Relaxed structures: WS2 on PdS2

In the stack, the two sheets are strained by up to about 3% to share a cell.

The stack (Pd12S64W20), relaxed in r2SCAN+rVV10:
96
Lattice="11.7952 0 0 4.5017 15.001 0 0 0 21.6613" pbc="T T F"
S 5.146 0.309 6.969
S 2.527 2.041 6.977
S 9.835 2.806 6.993
S 7.208 4.54 6.974
S 2.721 5.307 6.992
S 11.891 7.037 6.98
S 7.405 7.81 6.986
S 4.783 9.544 6.97
S 12.083 10.308 6.982
S 9.46 12.035 6.977
S 4.976 12.81 6.989
S 14.143 14.55 6.958
Pd 8.238 1.252 7.659
Pd 4.678 2.497 7.657
Pd 1.127 3.747 7.66
Pd 9.359 4.995 7.659
Pd 5.813 6.253 7.659
Pd 2.251 7.497 7.657
Pd 10.493 8.75 7.66
Pd 6.935 9.998 7.659
Pd 3.383 11.254 7.651
Pd 11.611 12.499 7.656
Pd 8.063 13.747 7.654
Pd 4.5 14.998 7.657
S 2.159 0.454 8.306
S 11.324 2.188 8.307
S 6.83 2.966 8.314
S 4.211 4.697 8.304
S 11.515 5.455 8.316
S 8.888 7.197 8.305
S 4.411 7.972 8.315
S 13.583 9.694 8.279
S 9.092 10.464 8.324
S 6.46 12.191 8.307
S 13.771 12.976 8.294
S 11.128 14.694 8.29
S 10.291 0.662 11.538
S 1.665 1.426 11.549
S 4.845 2.164 11.532
S 8.028 2.914 11.547
S 11.192 3.673 11.545
S 2.564 4.416 11.54
S 5.751 5.167 11.536
S 8.923 5.912 11.543
S 12.095 6.675 11.549
S 3.464 7.41 11.546
S 6.648 8.167 11.531
S 9.823 8.916 11.541
S 4.369 10.417 11.533
S 7.546 11.167 11.541
S 10.724 11.917 11.535
S 5.27 13.422 11.536
S 8.446 14.166 11.533
S 12.986 9.666 11.563
S 13.894 12.658 11.564
S 11.632 14.916 11.556
W 0.303 0.177 13.098
W 3.477 0.927 13.092
W 6.653 1.678 13.097
W 9.829 2.425 13.099
W 1.202 3.181 13.103
W 4.378 3.927 13.089
W 7.554 4.676 13.098
W 10.726 5.43 13.101
W 2.103 6.175 13.102
W 5.28 6.927 13.092
W 8.453 7.676 13.094
W 11.624 8.428 13.109
W 3.004 9.177 13.098
W 6.178 9.926 13.091
W 9.354 10.679 13.094
W 12.524 11.427 13.11
W 3.909 12.176 13.1
W 7.078 12.929 13.093
W 10.254 13.677 13.095
W 13.432 14.427 13.107
S 4.844 2.167 14.647
S 5.744 5.167 14.647
S 6.646 8.167 14.647
S 7.544 11.167 14.648
S 8.445 14.168 14.647
S 10.296 0.667 14.656
S 1.673 1.416 14.654
S 8.019 2.917 14.654
S 11.19 3.669 14.655
S 2.576 4.416 14.654
S 8.918 5.917 14.654
S 12.092 6.667 14.659
S 3.473 7.416 14.652
S 9.814 8.918 14.653
S 12.995 9.666 14.663
S 4.374 10.415 14.65
S 10.716 11.919 14.654
S 13.897 12.665 14.661
S 5.275 13.418 14.652
S 11.618 14.919 14.655
